Relaxed structures: Na(110) on LaScO3(100) (orthorhombic perovskite structure)

The metal film is strained to fit the substrate, and the learned potential PET-MAD placed it. DFT then relaxed the substrate's upper half and the film's two nearest planes, with the rest of the film rigid.

The interface (24 La, 48 Na, 72 O and 24 Sc atoms), relaxed in r2SCAN+rVV10:
168
Lattice="-8.0714 5.6646 0 -8.0714 -11.3291 0 0 0 32.6281" pbc="T T F"
O -7.952 -10.438 5.5
O -12.227 -4.773 5.501
O -7.952 -4.773 5.5
O -4.155 -4.773 5.501
O -7.952 0.891 5.5
O -4.155 0.891 5.501
O -6.054 -7.992 6.114
O -6.054 -2.327 6.114
O -6.054 3.338 6.114
La -10.09 -5.555 6.211
La -10.09 0.109 6.211
La -2.018 0.109 6.211
Sc -7.97 -8.661 6.434
Sc -12.209 -2.997 6.433
Sc -7.97 -2.997 6.434
Sc -4.138 -2.997 6.433
Sc -7.97 2.668 6.434
Sc -4.138 2.668 6.433
O -10.089 -8.872 6.499
La -14.126 -5.694 6.536
La -6.055 -5.694 6.536
O -10.089 -3.208 6.499
La -6.055 -0.03 6.536
O -10.089 2.457 6.499
O -11.725 -6.863 7.526
O -8.454 -6.863 7.526
O -11.725 -1.199 7.526
O -8.454 -1.199 7.526
O -3.653 -1.199 7.526
O -8.454 4.466 7.526
O -7.659 -9.612 8.153
O -12.518 -3.946 8.154
O -7.659 -3.947 8.153
O -4.447 -3.946 8.154
O -7.659 1.717 8.153
O -4.447 1.719 8.154
La -10.09 -8.396 8.971
La -10.09 -2.731 8.971
La -2.019 -2.731 8.971
O -14.125 -6.23 9.076
O -6.054 -6.23 9.076
O -6.054 -0.566 9.076
Sc -12.13 -5.694 9.233
Sc -8.049 -5.694 9.234
Sc -4.059 -5.694 9.233
Sc -8.049 -0.029 9.234
Sc -4.059 -0.029 9.233
Sc -8.049 5.635 9.234
O -10.089 -5.135 9.326
O -10.089 0.529 9.326
O -2.018 0.529 9.326
La -14.125 -2.891 9.602
La -6.054 -2.891 9.602
La -6.054 2.773 9.602
O -11.69 -7.339 10.446
O -8.489 -7.339 10.446
O -11.69 -1.675 10.446
O -8.489 -1.675 10.446
O -3.618 -1.675 10.446
O -8.489 3.99 10.446
O -7.677 -10.182 10.98
O -12.503 -4.517 10.98
O -7.676 -4.516 10.979
O -4.43 -4.516 10.979
O -7.677 1.149 10.979
O -4.43 1.149 10.979
La -10.089 -5.726 11.833
La -10.088 -0.06 11.833
La -2.018 -0.061 11.832
O -6.053 -7.979 12.035
O -6.053 -2.313 12.042
O -6.053 3.351 12.04
Sc -8.094 -8.516 12.181
Sc -12.084 -2.852 12.179
Sc -8.094 -2.852 12.18
Sc -4.012 -2.852 12.182
Sc -8.095 2.813 12.18
Sc -4.011 2.813 12.18
O -10.088 -9.059 12.345
O -10.089 -3.396 12.341
O -10.089 2.27 12.346
La -14.125 -5.592 12.42
La -6.053 -5.594 12.415
La -6.052 0.074 12.419
O -11.691 -6.784 13.288
O -8.489 -6.787 13.291
O -11.684 -1.124 13.291
O -8.491 -1.124 13.292
O -3.613 -1.122 13.292
O -8.49 4.543 13.291
O -7.69 -9.656 13.913
O -12.488 -3.989 13.912
O -7.689 -3.992 13.911
O -4.418 -3.994 13.911
O -7.689 1.671 13.907
O -4.413 1.669 13.909
La -10.085 -8.5 14.845
O -14.124 -6.133 14.801
O -6.05 -6.146 14.784
La -10.088 -2.836 14.838
La -2.019 -2.831 14.846
O -6.054 -0.472 14.792
Sc -12.046 -5.776 15.017
Sc -8.123 -5.779 15.019
Sc -12.049 -0.116 15.016
Sc -8.13 -0.112 15.021
Sc -3.975 -0.114 15.025
Sc -8.131 5.549 15.021
La -6.054 -8.436 15.203
La -6.051 -2.765 15.195
La -6.052 2.895 15.189
O -10.085 -5.155 15.31
O -10.091 0.514 15.311
O -2.017 0.508 15.327
O -11.881 -7.5 16.047
O -3.829 -1.849 16.042
O -8.293 -7.502 16.053
O -11.874 -1.835 16.061
O -8.304 -1.835 16.056
O -8.283 3.82 16.051
Na -10.069 -5.916 17.576
Na -10.105 -0.318 17.56
Na -1.971 -0.145 17.659
Na -14.169 -5.652 18.138
Na -8.158 2.792 18.147
Na -12.059 -8.433 18.156
Na -8.066 -8.433 18.195
Na -12.075 -2.864 18.168
Na -8.095 -2.794 18.171
Na -3.974 -2.729 18.186
Na -6.021 0.137 18.183
Na -5.989 -5.533 18.32
Na -11.304 0.849 20.939
Na -11.935 -5.603 20.982
Na -10.478 -9.222 21.085
Na -8.557 -6.262 21.052
Na -7.992 0.075 21.06
Na -5.957 2.948 21.137
Na -15.387 -4.746 21.181
Na -6.431 -3.457 21.202
Na -9.993 -2.743 21.161
Na -1.332 -1.844 21.182
Na -4.476 -0.645 21.184
Na -13.452 -1.891 21.253
Na -7.92 -8.386 24.124
Na -11.283 -7.442 24.124
Na -14.646 -6.498 24.124
Na -5.902 -5.554 24.124
Na -9.265 -4.61 24.124
Na -12.628 -3.666 24.124
Na -3.884 -2.722 24.124
Na -7.247 -1.778 24.124
Na -10.61 -0.834 24.124
Na -1.866 0.111 24.124
Na -5.229 1.055 24.124
Na -8.592 1.999 24.124
Na -10.61 -9.33 27.1
Na -8.592 -6.498 27.1
Na -11.956 -5.554 27.1
Na -15.319 -4.61 27.1
Na -6.575 -3.666 27.1
Na -9.938 -2.722 27.1
Na -13.301 -1.778 27.1
Na -4.557 -0.834 27.1
Na -7.92 0.11 27.1
Na -11.283 1.055 27.1
Na -5.902 2.943 27.1
Na -9.265 3.887 27.1

The strained film alone (48 Na atoms), relaxed in r2SCAN+rVV10:
48
Lattice="-8.0714 5.6646 0 -8.0714 -11.3291 0 0 0 32.6281" pbc="T T F"
Na -10.02 -5.708 17.769
Na -10.152 -0.2 17.815
Na -14.195 -5.773 18.012
Na -5.988 0.066 17.983
Na -12.026 -8.444 18.106
Na -8.029 -2.802 18.14
Na -1.946 -0.01 18.084
Na -8.166 2.704 18.119
Na -8.012 -8.448 18.231
Na -5.966 -5.608 18.249
Na -12.135 -2.958 18.159
Na -3.956 -2.787 18.205
Na -11.978 -5.601 20.989
Na -7.97 0.067 21.005
Na -10.484 -9.171 21.145
Na -8.546 -6.25 21.064
Na -15.395 -4.779 21.142
Na -9.996 -2.746 21.122
Na -4.485 -0.616 21.111
Na -11.339 0.861 21.064
Na -5.96 2.919 21.094
Na -6.437 -3.475 21.192
Na -13.456 -1.905 21.228
Na -9.407 3.78 21.19
Na -7.92 -8.386 24.124
Na -11.283 -7.442 24.124
Na -14.646 -6.498 24.124
Na -5.902 -5.554 24.124
Na -9.265 -4.61 24.124
Na -12.628 -3.666 24.124
Na -3.884 -2.722 24.124
Na -7.247 -1.778 24.124
Na -10.61 -0.834 24.124
Na -1.866 0.111 24.124
Na -5.229 1.055 24.124
Na -8.592 1.999 24.124
Na -10.61 -9.33 27.1
Na -8.592 -6.498 27.1
Na -11.956 -5.554 27.1
Na -15.319 -4.61 27.1
Na -6.575 -3.666 27.1
Na -9.938 -2.722 27.1
Na -13.301 -1.778 27.1
Na -4.557 -0.834 27.1
Na -7.92 0.11 27.1
Na -11.283 1.055 27.1
Na -5.902 2.943 27.1
Na -9.265 3.887 27.1

The substrate's slab alone (24 La, 72 O and 24 Sc atoms), relaxed in r2SCAN+rVV10:
120
Lattice="-8.0714 5.6646 0 -8.0714 -11.3291 0 0 0 32.6281" pbc="T T F"
O -7.952 -10.438 5.5
O -12.227 -4.773 5.501
O -7.952 -4.773 5.5
O -4.155 -4.773 5.501
O -7.952 0.891 5.5
O -4.155 0.891 5.501
O -6.054 -7.992 6.114
O -6.054 -2.327 6.114
O -6.054 3.338 6.114
La -10.09 -5.555 6.211
La -10.09 0.109 6.211
La -2.018 0.109 6.211
Sc -7.97 -8.661 6.434
Sc -12.209 -2.997 6.433
Sc -7.97 -2.997 6.434
Sc -4.138 -2.997 6.433
Sc -7.97 2.668 6.434
Sc -4.138 2.668 6.433
O -10.089 -8.872 6.499
La -14.126 -5.694 6.536
La -6.055 -5.694 6.536
O -10.089 -3.208 6.499
La -6.055 -0.03 6.536
O -10.089 2.457 6.499
O -11.725 -6.863 7.526
O -8.454 -6.863 7.526
O -11.725 -1.199 7.526
O -8.454 -1.199 7.526
O -3.653 -1.199 7.526
O -8.454 4.466 7.526
O -7.659 -9.612 8.153
O -12.518 -3.946 8.154
O -7.659 -3.947 8.153
O -4.447 -3.946 8.154
O -7.659 1.717 8.153
O -4.447 1.719 8.154
La -10.09 -8.396 8.971
La -10.09 -2.731 8.971
La -2.019 -2.731 8.971
O -14.125 -6.23 9.076
O -6.054 -6.23 9.076
O -6.054 -0.566 9.076
Sc -12.13 -5.694 9.233
Sc -8.049 -5.694 9.234
Sc -4.059 -5.694 9.233
Sc -8.049 -0.029 9.234
Sc -4.059 -0.029 9.233
Sc -8.049 5.635 9.234
O -10.089 -5.135 9.326
O -10.089 0.529 9.326
O -2.018 0.529 9.326
La -14.125 -2.891 9.602
La -6.054 -2.891 9.602
La -6.054 2.773 9.602
O -11.69 -7.339 10.446
O -8.489 -7.339 10.446
O -11.69 -1.675 10.446
O -8.489 -1.675 10.446
O -3.618 -1.675 10.446
O -8.489 3.99 10.446
O -7.654 -10.172 10.974
O -12.525 -4.507 10.974
O -7.654 -4.507 10.974
O -4.453 -4.507 10.974
O -7.654 1.158 10.974
O -4.453 1.158 10.974
La -10.09 -5.723 11.819
La -10.09 -0.059 11.819
La -2.019 -0.059 11.819
O -6.054 -7.968 12.096
O -6.054 -2.303 12.096
O -6.054 3.361 12.096
Sc -8.095 -8.526 12.186
Sc -12.085 -2.862 12.186
Sc -8.095 -2.862 12.186
Sc -4.013 -2.862 12.186
Sc -8.095 2.803 12.186
Sc -4.014 2.803 12.186
O -10.09 -9.062 12.344
O -10.09 -3.398 12.344
O -10.09 2.267 12.344
La -14.125 -5.563 12.449
La -6.053 -5.563 12.449
La -6.053 0.101 12.449
O -11.697 -6.778 13.266
O -8.485 -6.78 13.267
O -11.697 -1.114 13.266
O -8.485 -1.116 13.267
O -3.626 -1.114 13.266
O -8.485 4.549 13.267
O -7.69 -9.697 13.892
O -12.49 -4.032 13.892
O -7.69 -4.032 13.892
O -4.419 -4.032 13.892
O -7.69 1.632 13.892
O -4.419 1.633 13.892
La -10.089 -8.527 14.883
O -14.126 -6.039 14.921
O -6.054 -6.039 14.921
La -10.089 -2.862 14.883
O -6.054 -0.375 14.921
La -10.089 2.802 14.883
Sc -12.006 -5.83 14.986
Sc -8.174 -5.83 14.986
Sc -12.006 -0.165 14.986
Sc -8.174 -0.165 14.986
Sc -3.935 -0.165 14.986
Sc -8.174 5.5 14.986
La -6.054 -8.388 15.206
La -6.054 -2.723 15.206
La -6.054 2.941 15.206
O -10.09 -5.16 15.306
O -10.09 0.505 15.306
O -2.018 0.505 15.306
O -11.988 -7.606 15.918
O -8.191 -7.606 15.918
O -11.988 -1.942 15.918
O -8.191 -1.942 15.918
O -3.917 -1.942 15.918
O -8.191 3.723 15.918

The strained film alone (48 Na atoms), relaxed in r2SCAN+rVV10:
48
Lattice="-8.0714 5.6646 0 -8.0714 -11.3291 0 0 0 32.6281" pbc="T T F"
Na -7.95 -7.854 18.115
Na -11.313 -6.909 18.115
Na -14.676 -5.965 18.115
Na -5.932 -5.021 18.115
Na -9.296 -4.077 18.115
Na -12.659 -3.133 18.115
Na -3.915 -2.189 18.115
Na -7.278 -1.245 18.115
Na -10.641 -0.301 18.115
Na -1.897 0.643 18.115
Na -5.26 1.587 18.115
Na -8.623 2.532 18.115
Na -7.285 -9.744 21.118
Na -10.648 -8.8 21.118
Na -5.267 -6.912 21.118
Na -8.63 -5.968 21.118
Na -11.993 -5.024 21.118
Na -3.249 -4.079 21.118
Na -6.612 -3.135 21.118
Na -9.975 -2.191 21.118
Na -1.231 -1.247 21.118
Na -4.595 -0.303 21.118
Na -7.958 0.641 21.118
Na -5.94 3.473 21.118
Na -7.958 -7.856 24.157
Na -11.321 -6.912 24.157
Na -14.684 -5.968 24.157
Na -5.94 -5.024 24.157
Na -9.303 -4.08 24.157
Na -12.666 -3.136 24.157
Na -3.922 -2.192 24.157
Na -7.285 -1.248 24.157
Na -10.648 -0.304 24.157
Na -1.904 0.641 24.157
Na -5.267 1.585 24.157
Na -8.63 2.529 24.157
Na -7.285 -9.745 27.134
Na -10.648 -8.8 27.134
Na -5.267 -6.912 27.134
Na -8.63 -5.968 27.134
Na -11.993 -5.024 27.134
Na -3.25 -4.08 27.134
Na -6.613 -3.136 27.134
Na -9.976 -2.192 27.134
Na -1.232 -1.248 27.134
Na -4.595 -0.304 27.134
Na -7.958 0.641 27.134
Na -5.94 3.473 27.134
